Relaxed crystal structures

NaNbO3 (R-3), relaxed in PBE:
{"group": "R-3", "cell": {"a": 5.384, "c": 15.884}, "sites": [["Na", "6c", 0, 0, 0.1417], ["Nb", "6c", 0, 0, 0.3514], ["O", "18f", 0.0096, 0.3977, 0.9287]]}

NaNbO3 (Pnma), relaxed in PBE:
{"group": "Pbnm", "cell": {"a": 5.519, "b": 5.577, "c": 7.852}, "sites": [["Na", "4c", 0.9963, 0.0212, 0.25], ["Nb", "4b", 0, 0.5, 0], ["O", "4c", 0.0638, 0.4884, 0.25], ["O", "8d", 0.7154, 0.2838, 0.0326]]}

NaNbO3 (R3c), relaxed in PBE:
{"group": "R3c", "cell": {"a": 5.547, "c": 13.918}, "sites": [["Na", "6a", 0, 0, 0.273], ["Nb", "6a", 0, 0, 0.014], ["O", "18b", 0.104, 0.3354, 0.0804]]}

NaNbO3 (Cmcm), relaxed in PBE:
{"group": "Cmcm", "cell": {"a": 3.044, "b": 10.595, "c": 7.543}, "sites": [["Na", "4c", 0, 0.2614, 0.25], ["Nb", "4a", 0, 0, 0], ["O", "4c", 0, 0.9397, 0.25], ["O", "8f", 0, 0.6184, 0.0532]]}

NaNbO3 (Pnma), relaxed in PBE:
{"group": "Pbnm", "cell": {"a": 8.604, "b": 9.365, "c": 3.103}, "sites": [["Na", "4c", 0.5013, 0.3169, 0.25], ["Nb", "4c", 0.3219, 0.9682, 0.25], ["O", "4c", 0.8305, 0.019, 0.25], ["O", "4c", 0.5663, 0.9201, 0.25], ["O", "4c", 0.1862, 0.2775, 0.25]]}

LiNbO3 (Pnma), relaxed in PBE:
{"group": "Pbnm", "cell": {"a": 8.32, "b": 8.947, "c": 3.062}, "sites": [["Li", "4c", 0.5446, 0.3584, 0.25], ["Nb", "4c", 0.3235, 0.9435, 0.25], ["O", "4c", 0.8419, 0.0549, 0.25], ["O", "4c", 0.582, 0.9323, 0.25], ["O", "4c", 0.1503, 0.244, 0.25]]}

NaNbO3 (Pmc21), relaxed in PBE:
{"group": "Pmc2_1", "cell": {"a": 7.797, "b": 5.591, "c": 5.658}, "sites": [["Na", "2a", 0, 0.741, 0.046], ["Na", "2b", 0.5, 0.7346, 0.0264], ["Nb", "4c", 0.2496, 0.7568, 0.5298], ["O", "2a", 0, 0.8074, 0.4768], ["O", "2b", 0.5, 0.6929, 0.4945], ["O", "4c", 0.2201, 0.4608, 0.2791], ["O", "4c", 0.2782, 0.0367, 0.708]]}

NaNbO3 (P2/m), relaxed in PBE:
{"group": "P2/m", "cell": {"a": 6.13, "b": 3.951, "c": 6.835, "beta": 127.07}, "sites": [["Na", "2n", 0.4471, 0.5, 0.7218], ["Nb", "2m", 0.0971, 0, 0.833], ["O", "1c", 0, 0, 0.5], ["O", "1d", 0.5, 0, 0], ["O", "2m", 0.2411, 0, 0.2053], ["O", "2n", 0.1132, 0.5, 0.8283]]}

NaLiNb2O6 (P2/m), relaxed in PBE:
{"group": "P2/m", "cell": {"a": 6.117, "b": 3.974, "c": 10.583, "beta": 109.56}, "sites": [["Li", "2n", 0.9171, 0.5, 0.1034], ["Na", "2n", 0.4481, 0.5, 0.6477], ["Nb", "2m", 0.3058, 0, 0.1106], ["Nb", "2m", 0.9662, 0, 0.3097], ["O", "2n", 0.2608, 0.5, 0.1019], ["O", "2n", 0.9419, 0.5, 0.2958], ["O", "2m", 0.9431, 0, 0.1006], ["O", "2m", 0.2809, 0, 0.3134], ["O", "2m", 0.621, 0, 0.246], ["O", "1d", 0.5, 0, 0], ["O", "1c", 0, 0, 0.5]]}

NaNbO3 (Cmcm), relaxed in PBE:
{"group": "Cmcm", "cell": {"a": 7.807, "b": 7.884, "c": 7.886}, "sites": [["Na", "4c", 0, 0.99, 0.25], ["Na", "4c", 0, 0.4967, 0.25], ["Nb", "8d", 0.25, 0.25, 0], ["O", "8e", 0.2893, 0, 0], ["O", "8f", 0, 0.2123, 0.0375], ["O", "8g", 0.2883, 0.2558, 0.25]]}

NaNbO3 (R-3c), relaxed in PBE:
{"group": "R-3c", "cell": {"a": 5.544, "c": 13.715}, "sites": [["Na", "6a", 0, 0, 0.25], ["Nb", "6b", 0, 0, 0], ["O", "18e", 0.5603, 0, 0.25]]}

NaNbO3 (P21/c), relaxed in PBE:
{"group": "P2_1/c", "cell": {"a": 5.521, "b": 7.764, "c": 6.031, "beta": 105.64}, "sites": [["Na", "4e", 0.016, 0.2733, 0.3759], ["Nb", "4e", 0.5016, 0.0336, 0.2513], ["O", "4e", 0.2659, 0.5543, 0.4421], ["O", "4e", 0.2678, 0.5565, 0.9416], ["O", "4e", 0.3687, 0.2481, 0.7167]]}
